Relaxed point defects in GaTi3O12Tl9 (P1)

Each is one defect in a periodic cell, named by the atoms that it adds and removes. Nearby atoms may have rearranged, and its site needn't be the most stable one. Unless it was free, the lattice is the bulk crystal's, which may come from another functional.

Ti in place of one O atom (Ga4O47Ti13Tl36, charge -3, atomic moments summing to 0.7 μB), relaxed in r2SCAN:
100
Lattice="0.0466 7.6633 -9.9475 -0.0464 7.6647 9.9486 12.814 0.0003 0.0069" pbc="T T T"
O 11.991 7.658 -9.929
Ga 1.103 7.682 -9.7
O 2.19 7.635 -8.184
Tl 4.869 7.487 -7.587
Tl 11.057 7.612 -7.13
Tl 1.599 5.686 -6.838
O 8.647 7.711 -6.666
Tl 1.734 9.526 -6.594
O 4.158 9.482 -6.357
O 4.016 5.735 -5.959
O 7.183 5.752 -5.144
Ti 7.725 7.652 -5.105
O 7.217 9.569 -5.121
Ga 5.273 9.583 -4.894
Ti 5.209 5.755 -4.626
O 5.724 7.665 -4.569
O 5.75 3.864 -4.468
O 8.864 11.556 -3.826
O 8.85 3.813 -3.731
O 8.883 7.608 -3.747
Tl 11.342 7.594 -3.349
O 4.383 9.834 -3.254
Tl 11.35 11.511 -3.298
Tl 11.343 3.821 -3.192
Tl 1.871 5.655 -3.077
O 4.359 5.775 -3.007
Tl 1.628 9.341 -2.731
Ti 3.859 11.468 -2.553
Tl 8.283 9.609 -2.182
Tl 8.294 1.889 -2.056
Tl 8.321 13.452 -2.109
Tl 8.298 5.764 -2.048
Tl 5.427 3.782 -1.853
Tl 5.461 7.822 -1.923
O 10.669 9.478 -1.83
O 10.712 13.532 -1.826
O 10.689 1.848 -1.712
O 10.696 5.799 -1.716
O 2.056 7.341 -1.359
O 2.15 3.816 -1.19
Tl 6.338 11.528 -0.634
O 12.002 11.501 -0.406
O 11.895 3.827 -0.157
Ti 11.511 9.598 -0.217
Ti 11.518 13.399 -0.19
Ti 11.478 1.916 -0.062
Ti 11.477 5.742 -0.06
O 0.675 9.595 -0.077
Tl 3.75 9.78 -0.112
Ti 1.204 11.494 -0.119
Tl 3.779 13.242 -0.144
Tl 3.583 1.717 -0.032
Tl 3.62 5.931 -0.043
O 11.935 7.67 0.002
O 0.675 13.387 0.064
Ga 1.056 7.646 0.184
Ti 1.09 3.826 0.264
O 0.577 1.967 0.446
O 0.574 5.692 0.449
O 10.424 9.707 1.22
O 10.401 13.291 1.218
O 10.314 1.93 1.311
O 10.318 5.722 1.311
O 2.202 11.451 1.368
Tl 7.867 1.822 1.657
O 2.238 3.83 1.692
Tl 7.848 5.811 1.686
O 2.157 7.718 1.688
Tl 7.949 9.612 1.695
Tl 7.896 13.405 1.724
Tl 4.841 3.738 2.248
Tl 4.913 7.931 2.249
Tl 5.093 11.488 2.542
Tl 11.029 7.719 2.803
Tl 10.924 3.825 2.889
Tl 10.979 11.498 2.895
O 8.509 3.779 3.141
Tl 1.614 5.824 3.218
Tl 1.676 9.599 3.191
O 8.621 7.685 3.253
O 8.566 11.486 3.274
O 4.128 5.851 3.581
O 4.076 9.605 3.786
O 7.163 5.771 4.643
Ti 7.662 3.84 4.739
Ti 7.661 7.684 4.796
O 7.078 9.574 4.784
O 5.671 3.858 4.902
Ti 7.647 11.495 4.855
Ti 5.176 5.737 4.998
Ga 5.171 9.569 5.274
O 5.664 7.586 5.388
O 8.793 7.704 6.17
O 4.067 5.42 6.489
Tl 11.286 7.74 6.567
Tl 1.924 9.59 6.855
O 4.381 9.54 6.964
Tl 1.514 5.971 7.24
Tl 5.415 7.57 7.983
O 2.051 7.939 8.667

Ti in place of one Ga atom (Ga3O48Ti13Tl36, charge +1), loosely relaxed in r2SCAN:
100
Lattice="0.0466 7.6633 -9.9475 -0.0464 7.6647 9.9486 12.814 0.0003 0.0069" pbc="T T T"
Ga 1.123 7.664 -9.701
O 2.247 7.651 -8.176
Tl 4.782 7.643 -7.383
Tl 10.929 7.666 -7.252
O 8.496 7.671 -6.886
Tl 1.485 5.779 -6.67
Tl 1.461 9.531 -6.687
O 4.057 9.568 -5.955
O 4.016 5.772 -5.935
O 7.186 5.755 -5.25
Ti 7.736 7.657 -5.238
O 7.199 9.577 -5.242
O 5.756 3.869 -4.578
Ti 5.25 5.736 -4.639
O 5.792 7.664 -4.559
Ti 5.279 9.582 -4.636
O 5.786 11.488 -4.571
O 8.945 3.843 -3.92
O 8.965 7.664 -3.934
O 8.968 11.49 -3.942
Tl 11.492 3.826 -3.421
Tl 11.494 7.659 -3.435
Tl 11.503 11.501 -3.417
O 4.441 5.778 -2.995
O 4.473 9.574 -2.987
Tl 1.973 5.797 -2.891
Tl 1.971 9.534 -2.904
Tl 8.442 1.921 -2.3
Tl 8.446 5.748 -2.297
Tl 8.455 9.585 -2.306
Tl 8.449 13.391 -2.289
O 10.808 1.896 -1.914
O 10.801 5.766 -1.913
O 10.805 9.562 -1.92
O 10.805 13.431 -1.911
Tl 5.494 3.805 -1.826
Tl 5.549 7.646 -1.821
Tl 5.485 11.503 -1.758
O 2.33 7.676 -1.165
O 2.29 3.811 -1.138
O 2.292 11.486 -1.147
Ti 11.522 1.916 -0.23
O 11.973 3.83 -0.233
Ti 11.52 5.745 -0.231
O 12.006 7.663 -0.194
Ti 11.518 9.581 -0.233
O 11.965 11.496 -0.229
Ti 11.521 13.412 -0.228
Tl 3.602 1.802 0.082
Tl 3.611 13.508 0.127
Ti 1.113 3.828 0.235
Tl 3.609 5.862 0.152
Ga 1.068 7.665 0.242
Tl 3.573 9.462 0.175
Ti 1.11 11.493 0.23
O 0.654 5.72 0.307
O 0.648 9.606 0.305
O 0.654 13.385 0.309
O 0.646 1.942 0.354
O 10.284 1.918 1.071
O 10.293 5.745 1.08
O 10.283 9.58 1.07
O 10.292 13.411 1.082
Tl 7.825 1.914 1.493
Tl 7.819 5.755 1.513
Tl 7.816 9.578 1.515
Tl 7.819 13.401 1.513
O 2.154 11.498 1.743
O 2.156 3.843 1.759
O 2.206 7.658 1.75
Tl 4.694 3.846 2.519
Tl 4.781 7.698 2.615
Tl 4.729 11.457 2.562
Tl 10.873 3.83 2.706
Tl 10.873 7.671 2.706
Tl 10.862 11.487 2.716
O 8.446 3.821 3.059
O 8.432 7.684 3.087
O 8.428 11.47 3.083
Tl 1.438 5.811 3.275
Tl 1.549 9.533 3.341
O 4.03 9.569 3.877
O 3.97 5.736 4.013
Ti 7.687 3.831 4.707
O 7.138 5.735 4.699
Ti 7.661 7.662 4.734
Ti 7.658 11.492 4.731
O 7.109 9.577 4.768
Ti 5.202 5.741 5.311
Ga 5.214 9.585 5.302
O 5.714 7.62 5.385
O 8.892 7.645 6.04
Tl 11.435 7.668 6.512
O 4.391 5.714 6.954
Tl 2.023 9.536 6.983
O 4.453 9.576 7.003
Tl 1.922 5.811 7.053
Tl 5.51 7.689 8.057
O 2.283 7.68 8.786
O 11.968 7.666 9.759

Ti in place of one Tl atom (Ga4O48Ti13Tl35, charge +3), loosely relaxed in r2SCAN:
100
Lattice="0.0466 7.6633 -9.9475 -0.0464 7.6647 9.9486 12.814 0.0003 0.0069" pbc="T T T"
Tl 10.796 7.646 -7.172
Tl 4.805 7.682 -7.234
O 8.349 7.596 -6.821
Tl 1.559 5.754 -6.597
Tl 1.54 9.538 -6.627
O 4.014 9.556 -6.003
O 3.919 5.472 -5.714
O 7.126 5.649 -5.127
Ti 7.649 7.593 -5.15
O 7.116 9.521 -5.108
O 5.672 7.545 -4.587
Ga 5.236 9.55 -4.589
Ti 5.216 5.628 -4.472
O 5.724 11.512 -4.519
O 5.811 3.737 -4.218
O 9.02 3.779 -3.932
O 8.923 7.582 -3.876
O 8.957 11.456 -3.926
Tl 11.501 11.446 -3.481
Tl 11.511 3.829 -3.444
Tl 11.46 7.667 -3.404
Tl 2.135 9.62 -2.985
O 4.529 9.536 -2.867
O 4.434 5.706 -2.816
Tl 1.941 6.066 -2.762
Tl 8.474 1.934 -2.291
Tl 8.52 13.377 -2.327
Tl 8.504 5.67 -2.248
Tl 8.54 9.544 -2.25
O 10.84 13.277 -1.94
O 10.765 2.136 -1.831
O 10.884 5.703 -1.837
Tl 5.614 7.66 -1.815
O 10.927 9.59 -1.816
Tl 5.687 11.372 -1.8
Tl 5.577 3.836 -1.582
Ti 2.892 1.609 -1.5
O 2.431 7.833 -1.157
O 2.378 11.428 -1.103
O 2.466 3.332 -0.948
Ti 11.531 13.449 -0.279
Ti 11.595 5.731 -0.183
O 2.986 0.447 -0.073
Ti 11.432 1.932 -0.146
O 0.869 5.622 -0.104
O 12.089 7.652 -0.064
Ti 11.603 9.61 -0.132
O 12.07 11.568 -0.076
O 0.825 13.587 0.039
O 12.007 3.806 0.081
Tl 3.697 9.535 0.08
Tl 3.851 13.361 0.146
Ga 1.14 7.649 0.18
Ti 1.173 11.585 0.23
Ti 1.128 3.718 0.333
Tl 3.644 5.871 0.274
O 0.743 9.653 0.411
O 0.572 1.816 0.511
O 10.302 13.483 1.026
O 10.17 1.839 1.112
O 10.341 5.769 1.11
O 10.358 9.617 1.148
Tl 7.82 5.761 1.546
Tl 7.812 13.359 1.508
Tl 7.725 1.882 1.571
Tl 7.832 9.541 1.584
O 2.09 7.522 1.791
O 2.082 11.663 1.819
O 1.903 3.908 1.939
Tl 4.608 3.808 2.667
Tl 4.731 11.34 2.711
Tl 10.768 3.814 2.769
Tl 10.83 7.629 2.78
Tl 4.576 7.733 2.813
Tl 10.823 11.573 2.752
Tl 1.092 9.417 2.961
O 8.308 3.775 3.096
O 8.446 7.624 3.122
O 8.416 11.497 3.116
Tl 1.339 5.845 3.439
O 3.95 9.593 4.233
O 3.893 5.83 4.29
O 7.095 9.549 4.71
Ti 7.617 3.796 4.773
O 7.12 5.743 4.787
Ti 7.693 7.642 4.789
Ti 7.677 11.443 4.784
Ti 5.221 5.753 5.49
Ga 5.296 9.504 5.522
Tl 2.349 10.752 5.613
O 5.814 7.648 5.679
O 8.931 7.684 6.062
Tl 11.572 7.768 6.631
Tl 2.065 5.647 6.901
O 4.497 5.726 7.189
O 4.249 9.444 7.236
O 1.398 8.426 7.796
Tl 5.822 7.576 8.333
O 11.851 7.704 9.494
Ga 0.963 7.79 9.636

Ti in place of one Tl atom (Ga4O48Ti13Tl35, charge +2, atomic moments summing to 0.4 μB), loosely relaxed in r2SCAN:
100
Lattice="0.0466 7.6633 -9.9475 -0.0464 7.6647 9.9486 12.814 0.0003 0.0069" pbc="T T T"
Tl 10.853 7.621 -7.172
Tl 4.587 7.652 -7.207
O 8.427 7.586 -6.762
Tl 1.603 5.879 -6.655
Tl 1.533 9.508 -6.605
O 4.015 9.555 -5.933
O 3.955 5.413 -5.633
O 7.153 5.645 -5.102
Ti 7.663 7.585 -5.118
O 7.135 9.516 -5.095
Ga 5.267 9.542 -4.554
O 5.702 7.537 -4.49
O 5.739 11.513 -4.503
Ti 5.254 5.617 -4.411
O 5.864 3.732 -4.159
O 9.055 3.754 -3.928
O 8.957 11.462 -3.905
O 8.913 7.578 -3.819
Tl 11.49 11.446 -3.456
Tl 11.545 3.804 -3.409
Tl 11.446 7.65 -3.388
Tl 2.156 9.578 -3.012
O 4.448 5.678 -2.763
O 4.554 9.55 -2.83
Tl 1.933 6.087 -2.728
Tl 8.467 1.925 -2.268
Tl 8.501 13.406 -2.314
Tl 8.496 5.629 -2.232
Tl 8.52 9.561 -2.223
O 10.832 13.301 -1.931
O 10.768 2.097 -1.799
O 10.875 5.688 -1.823
Tl 5.626 7.656 -1.788
O 10.911 9.579 -1.81
Tl 5.651 11.437 -1.778
Ti 2.797 1.638 -1.669
Tl 5.532 3.783 -1.544
O 2.358 11.366 -1.172
O 2.386 3.357 -1.076
O 2.455 7.83 -1.117
Ti 11.535 13.44 -0.275
O 2.997 0.503 -0.244
Ti 11.593 5.725 -0.171
Ti 11.437 1.922 -0.114
O 0.856 5.628 -0.106
O 12.085 7.647 -0.062
Ti 11.594 9.6 -0.128
O 12.064 11.556 -0.08
O 0.849 13.565 -0.067
O 12.003 3.805 0.105
Tl 3.707 9.559 0.071
Ga 1.141 7.65 0.198
Ti 1.18 11.562 0.184
Tl 3.763 13.414 0.236
Ti 1.138 3.713 0.294
Tl 3.641 5.869 0.31
O 0.733 9.641 0.408
O 0.586 1.82 0.477
O 10.316 13.456 1.045
O 10.342 5.77 1.129
O 10.349 9.599 1.15
O 10.189 1.838 1.162
Tl 7.823 13.388 1.544
Tl 7.715 1.834 1.631
Tl 7.824 5.74 1.558
Tl 7.837 9.552 1.599
O 2.128 11.675 1.734
O 2.086 7.505 1.809
O 1.989 3.9 1.857
Tl 4.616 3.751 2.662
Tl 4.788 11.393 2.68
Tl 10.777 3.801 2.787
Tl 10.833 7.629 2.787
Tl 4.59 7.754 2.79
Tl 10.842 11.567 2.76
Tl 1.14 9.446 2.976
O 8.317 3.773 3.114
O 8.444 7.618 3.115
O 8.423 11.504 3.127
Tl 1.368 5.782 3.423
O 3.906 5.797 4.228
O 3.988 9.666 4.155
O 7.094 9.558 4.682
Ti 7.622 3.799 4.79
O 7.126 5.743 4.787
Ti 7.675 7.649 4.777
Ti 7.701 11.437 4.8
Ti 5.214 5.753 5.454
Ga 5.282 9.529 5.49
Tl 2.37 11.024 5.461
O 5.78 7.657 5.599
O 8.897 7.699 6.065
Tl 11.576 7.773 6.618
Tl 2.034 5.609 6.916
O 4.473 5.748 7.139
O 4.236 9.425 7.175
O 1.282 8.394 7.732
Tl 5.708 7.595 8.338
O 11.847 7.69 9.58
Ga 0.971 7.789 9.604

Tl in place of one O atom (Ga4O47Ti12Tl37, charge +1), loosely relaxed in r2SCAN:
100
Lattice="0.0466 7.6633 -9.9475 -0.0464 7.6647 9.9486 12.814 0.0003 0.0069" pbc="T T T"
Ga 1.124 7.656 -9.689
O 2.245 7.637 -8.182
Tl 4.786 7.663 -7.361
Tl 11.043 7.567 -7.282
O 8.506 7.762 -6.764
Tl 1.493 5.752 -6.679
Tl 1.578 9.499 -6.61
O 4.031 9.538 -6.12
O 3.976 5.714 -5.939
O 7.191 5.738 -5.206
Ti 7.646 7.62 -5.171
O 7.145 9.595 -5.102
Tl 10.058 9.773 -5.025
Ga 5.191 9.561 -4.681
O 5.618 11.528 -4.724
O 5.763 3.853 -4.572
Ti 5.206 5.716 -4.642
O 5.707 7.624 -4.63
O 8.952 3.817 -3.889
O 8.878 7.733 -3.848
Tl 11.482 3.777 -3.454
Tl 11.707 7.584 -3.239
Tl 11.748 11.626 -3.102
O 4.416 5.748 -2.995
Tl 2.072 9.535 -2.972
O 4.482 9.577 -2.967
Tl 1.974 5.779 -2.884
Tl 8.462 13.328 -2.371
Tl 8.456 1.917 -2.239
Tl 8.475 5.74 -2.242
Tl 8.393 9.694 -2.205
O 10.85 5.673 -1.935
Tl 5.55 7.704 -1.896
O 10.78 9.554 -1.943
O 10.814 13.564 -1.88
O 10.834 1.905 -1.843
Tl 5.487 3.798 -1.821
Tl 5.433 11.481 -1.847
O 2.328 7.724 -1.208
O 2.279 11.474 -1.174
O 2.309 3.839 -1.112
O 11.987 11.501 -0.402
O 12.033 7.678 -0.334
Ti 11.51 9.585 -0.254
Ti 11.534 1.924 -0.162
Ti 11.537 5.764 -0.248
Ti 11.52 13.419 -0.199
O 11.946 3.849 -0.09
Tl 3.598 1.786 0.101
Tl 3.658 5.88 0.119
Tl 3.616 9.464 0.12
Tl 3.646 13.511 0.131
Ga 1.086 7.691 0.201
Ti 1.125 11.484 0.21
O 0.672 1.951 0.288
Ti 1.121 3.847 0.258
O 0.655 5.753 0.29
O 0.637 13.362 0.331
O 0.598 9.619 0.358
O 10.257 5.865 1.012
O 10.3 9.592 1.062
O 10.288 13.303 1.091
O 10.311 1.934 1.168
Tl 7.846 1.877 1.486
Tl 7.785 5.786 1.486
Tl 7.804 9.598 1.536
Tl 7.83 13.413 1.571
O 2.214 7.69 1.714
O 2.191 11.49 1.709
O 2.112 3.858 1.788
Tl 4.663 3.8 2.529
Tl 4.744 11.462 2.543
Tl 10.961 4.022 2.555
Tl 4.776 7.724 2.591
Tl 10.842 7.706 2.724
Tl 10.861 11.46 2.758
O 8.377 3.8 3.112
O 8.405 7.651 3.107
O 8.444 11.465 3.115
Tl 1.443 5.869 3.264
Tl 1.562 9.546 3.322
O 4.035 9.589 3.863
O 3.909 5.823 3.975
Ti 7.467 3.845 4.654
Ti 7.658 7.68 4.765
O 7.121 9.574 4.783
Ti 7.667 11.476 4.763
O 7.179 5.724 4.873
Ti 5.121 5.772 5.287
O 5.702 7.633 5.328
Ga 5.207 9.591 5.297
O 8.894 7.692 6.069
Tl 11.412 7.726 6.501
O 4.318 5.766 6.917
Tl 2.024 9.558 7.004
O 4.466 9.559 7.009
Tl 1.889 5.867 7.062
Tl 5.52 7.674 8.053
O 2.255 7.658 8.78
O 11.945 7.666 9.908

Tl in place of one O atom (Ga4O47Ti12Tl37, charge +3), loosely relaxed in r2SCAN:
100
Lattice="0.0466 7.6633 -9.9475 -0.0464 7.6647 9.9486 12.814 0.0003 0.0069" pbc="T T T"
Ga 1.113 7.657 -9.741
O 2.221 7.648 -8.22
Tl 4.928 7.659 -7.303
Tl 10.982 7.667 -7.249
O 8.529 7.674 -6.831
Tl 1.504 5.841 -6.596
Tl 1.614 9.483 -6.528
O 4.127 9.548 -6.098
O 4.035 5.736 -5.919
O 7.278 5.702 -5.194
Ti 7.791 7.626 -5.183
O 7.241 9.576 -5.135
Ga 5.28 9.516 -4.658
O 5.745 11.496 -4.65
O 5.792 3.856 -4.59
Ti 5.272 5.75 -4.63
O 5.828 7.615 -4.62
O 8.945 3.711 -3.903
O 8.978 7.635 -3.85
O 8.91 11.611 -3.885
Tl 11.479 3.822 -3.478
Tl 11.469 11.516 -3.459
Tl 11.509 7.658 -3.411
O 4.486 5.738 -2.992
Tl 2.116 9.504 -2.991
Tl 1.999 5.849 -2.934
O 4.577 9.575 -2.944
Tl 1.783 2.087 -2.596
Tl 1.745 13.305 -2.598
Tl 8.473 5.668 -2.258
Tl 8.474 9.608 -2.262
Tl 8.501 13.525 -2.255
Tl 8.508 1.853 -2.243
O 10.868 1.896 -1.879
O 10.823 5.699 -1.924
Tl 5.669 7.686 -1.885
O 10.813 9.612 -1.943
O 10.849 13.465 -1.888
Tl 5.398 3.723 -1.779
Tl 5.475 11.481 -1.765
O 2.345 7.686 -1.191
O 2.374 3.989 -1.063
O 2.36 11.331 -1.089
O 12.051 7.667 -0.317
Ti 11.528 9.577 -0.262
Ti 11.541 1.938 -0.197
O 11.999 3.85 -0.156
Ti 11.533 5.754 -0.245
O 11.993 11.482 -0.215
Ti 11.531 13.397 -0.21
O 0.729 1.963 0.13
Tl 3.685 5.904 0.066
Tl 3.64 9.413 0.054
O 0.716 13.365 0.105
Ga 1.093 7.668 0.213
Ti 1.125 11.464 0.236
Tl 3.546 1.731 0.309
Ti 1.137 3.868 0.267
Tl 3.598 13.551 0.279
O 0.65 5.745 0.406
O 0.636 9.594 0.414
O 10.293 9.552 1.032
O 10.294 1.974 1.107
O 10.3 5.792 1.053
O 10.305 13.351 1.109
Tl 7.868 5.789 1.424
Tl 7.865 9.569 1.405
Tl 7.865 1.917 1.547
Tl 7.858 13.388 1.559
O 2.229 7.682 1.735
O 2.122 3.756 1.802
O 2.112 11.585 1.778
Tl 4.947 7.699 2.427
Tl 4.71 3.804 2.49
Tl 4.647 11.418 2.528
Tl 11.005 7.676 2.638
Tl 10.855 3.875 2.718
Tl 10.85 11.454 2.72
O 8.625 7.714 3.02
Tl 1.287 5.755 3.086
Tl 1.265 9.607 3.07
O 8.389 11.314 3.126
O 8.364 3.977 3.151
O 4.07 9.378 3.902
O 4.053 5.953 3.957
Ti 7.968 7.748 4.68
Ti 7.658 3.76 4.773
Ti 7.67 11.479 4.762
O 6.937 6.177 4.926
O 6.986 9.337 4.907
Tl 2.678 7.754 5.225
Ti 5.192 5.59 5.288
Ga 5.172 9.757 5.305
O 9.215 7.719 5.949
Tl 11.601 7.685 6.545
O 4.453 6.023 6.849
O 4.416 9.337 6.898
Tl 5.435 7.715 8.274
O 2.292 7.675 8.763
O 11.942 7.668 9.921

Tl in place of one O atom (Ga4O47Ti12Tl37, charge -1, atomic moments summing to 0.9 μB), loosely relaxed in r2SCAN:
100
Lattice="0.0466 7.6633 -9.9475 -0.0464 7.6647 9.9486 12.814 0.0003 0.0069" pbc="T T T"
Ga 1.103 7.694 -9.671
O 2.207 7.704 -8.145
Tl 4.742 7.645 -7.375
Tl 10.892 7.712 -7.2
O 8.474 7.698 -6.914
Tl 1.506 9.585 -6.647
Tl 1.494 5.931 -6.537
O 4.078 9.56 -6.004
O 4.013 5.719 -5.896
O 7.233 5.736 -5.29
Ti 7.746 7.647 -5.246
O 7.219 9.574 -5.214
Ga 5.348 9.569 -4.65
Ti 5.282 5.732 -4.631
O 5.834 7.609 -4.602
O 5.837 3.862 -4.545
O 5.824 11.522 -4.534
O 9.061 3.847 -4.053
O 9.009 7.643 -3.961
O 8.987 11.487 -3.939
Tl 2.382 8.767 -3.532
Tl 11.557 3.832 -3.38
Tl 11.53 7.7 -3.354
Tl 11.537 11.499 -3.435
O 4.49 5.753 -2.971
Tl 2.005 5.653 -2.883
O 4.661 9.476 -2.915
Tl 8.474 1.968 -2.382
Tl 8.482 5.698 -2.364
Tl 8.465 9.588 -2.329
Tl 8.457 13.387 -2.308
Tl 1.883 11.474 -2.216
O 10.822 1.879 -1.91
O 10.82 5.793 -1.898
Tl 5.558 3.805 -1.802
Tl 5.72 7.642 -1.799
O 10.824 9.63 -1.83
Tl 5.58 11.461 -1.817
O 10.813 13.357 -1.821
O 2.272 7.529 -1.142
O 2.276 3.819 -1.049
O 11.94 3.835 -0.257
Ti 11.491 1.93 -0.201
Ti 11.498 5.741 -0.193
Tl 3.545 9.482 -0.187
Tl 3.573 13.522 -0.2
O 12.001 7.659 -0.143
Ti 11.507 9.563 -0.144
Ti 11.498 13.427 -0.136
Tl 3.634 1.774 0.101
Tl 3.68 5.876 0.136
O 11.871 11.495 0.082
Ti 1.09 3.827 0.3
Ga 1.069 7.64 0.29
O 0.569 1.967 0.442
O 0.583 5.696 0.431
O 0.651 9.604 0.363
O 0.642 13.394 0.361
Ti 0.971 11.498 0.549
O 10.237 1.944 1.081
O 10.257 5.733 1.101
O 10.258 9.489 1.149
O 10.258 13.493 1.163
Tl 7.77 1.926 1.505
Tl 7.771 5.737 1.513
Tl 7.78 9.549 1.468
Tl 7.761 13.429 1.497
O 2.167 3.834 1.794
O 2.157 7.613 1.822
O 2.011 11.509 2.029
Tl 4.532 11.479 2.459
Tl 4.684 3.784 2.594
Tl 4.71 7.757 2.559
Tl 10.842 3.826 2.739
Tl 10.845 7.633 2.759
Tl 10.807 11.487 2.766
O 8.42 7.674 3.045
O 8.362 11.454 2.98
O 8.435 3.815 3.055
Tl 1.38 5.754 3.251
Tl 1.547 9.409 3.476
O 4.032 9.617 3.904
O 3.975 5.741 4.072
Ti 7.69 3.827 4.721
O 7.205 5.744 4.712
Ti 7.696 7.672 4.713
Ti 7.691 11.493 4.676
O 7.168 9.586 4.759
Ti 5.268 5.757 5.309
O 5.768 7.65 5.297
Ga 5.258 9.595 5.298
O 8.96 7.665 6
Tl 2.18 6.593 6.453
Tl 11.466 7.627 6.596
O 4.529 5.854 6.983
O 4.523 9.561 7.021
Tl 2.086 9.739 6.972
Tl 5.669 7.73 8.139
O 2.201 7.835 8.785
O 11.935 7.673 9.807

Tl in place of one O atom (Ga4O47Ti12Tl37, charge -3), loosely relaxed in r2SCAN:
100
Lattice="0.0466 7.6633 -9.9475 -0.0464 7.6647 9.9486 12.814 0.0003 0.0069" pbc="T T T"
Ga 1.054 7.69 -9.583
O 2.18 7.739 -8.076
Tl 4.737 7.622 -7.401
Tl 10.884 7.721 -7.193
O 8.473 7.706 -6.954
Tl 1.54 9.599 -6.587
Tl 1.502 5.888 -6.549
O 4.103 9.598 -6.043
O 4.052 5.651 -5.911
O 7.288 5.724 -5.286
Ti 7.765 7.644 -5.278
O 7.253 9.571 -5.212
O 5.835 7.593 -4.769
Ga 5.369 9.549 -4.687
Ti 5.318 5.724 -4.65
O 5.847 11.522 -4.552
O 5.894 3.855 -4.511
O 9.132 3.829 -4.127
O 9.042 7.636 -4.006
O 9.012 11.492 -3.97
Tl 2.371 8.864 -3.477
Tl 11.61 3.829 -3.348
Tl 11.556 7.733 -3.328
Tl 11.671 11.499 -3.332
O 4.542 5.79 -2.985
Tl 2.032 5.716 -2.934
O 4.786 9.388 -2.934
Tl 8.481 1.98 -2.407
Tl 8.492 5.686 -2.402
Tl 8.454 9.606 -2.347
Tl 8.446 13.373 -2.329
Tl 1.885 11.478 -2.02
O 10.829 1.877 -1.919
O 10.833 5.795 -1.912
Tl 5.544 3.797 -1.803
O 10.811 9.611 -1.814
Tl 5.577 11.449 -1.82
O 10.795 13.38 -1.801
Tl 5.789 7.647 -1.708
O 2.152 7.513 -1.106
O 2.185 3.819 -1.035
Tl 3.563 13.533 -0.356
O 11.919 3.834 -0.279
Tl 3.529 9.48 -0.331
Ti 11.476 1.932 -0.195
Ti 11.483 5.738 -0.19
O 11.957 7.653 -0.145
Ti 11.463 9.564 -0.105
Ti 11.455 13.433 -0.096
Tl 3.608 1.734 0.079
Tl 3.641 5.905 0.096
O 11.816 11.499 0.055
Ti 1.062 3.828 0.342
Ga 1.016 7.65 0.372
O 0.509 1.974 0.534
O 0.523 5.693 0.516
O 0.513 9.587 0.604
Ti 0.913 11.501 0.59
O 0.508 13.418 0.611
O 10.215 1.95 1.081
O 10.235 5.719 1.099
O 10.197 9.493 1.165
O 10.202 13.502 1.185
Tl 7.758 1.936 1.478
Tl 7.759 5.727 1.49
Tl 7.734 9.554 1.455
Tl 7.723 13.428 1.467
O 2.186 3.842 1.81
O 2.129 7.584 1.884
O 2.1 11.511 1.982
Tl 4.536 11.476 2.366
Tl 4.693 7.778 2.514
Tl 4.694 3.801 2.554
Tl 10.84 3.826 2.757
Tl 10.844 7.63 2.753
Tl 10.797 11.489 2.778
O 8.358 11.469 2.935
O 8.436 3.806 3.027
O 8.432 7.657 2.997
Tl 1.402 5.741 3.309
Tl 1.557 9.454 3.465
O 4.06 9.661 3.878
O 3.985 5.706 4.057
Ti 7.706 3.825 4.711
O 7.244 5.745 4.694
Ti 7.717 7.676 4.67
O 7.202 9.593 4.706
Ti 7.726 11.488 4.652
O 5.785 7.663 5.164
Ti 5.299 5.772 5.274
Ga 5.288 9.598 5.27
O 8.983 7.69 5.953
Tl 2.161 6.49 6.489
Tl 11.487 7.597 6.621
Tl 2.114 9.665 6.939
O 4.638 5.938 6.959
O 4.575 9.528 7.003
Tl 5.738 7.721 8.211
O 2.093 7.851 8.832
O 11.902 7.681 9.795
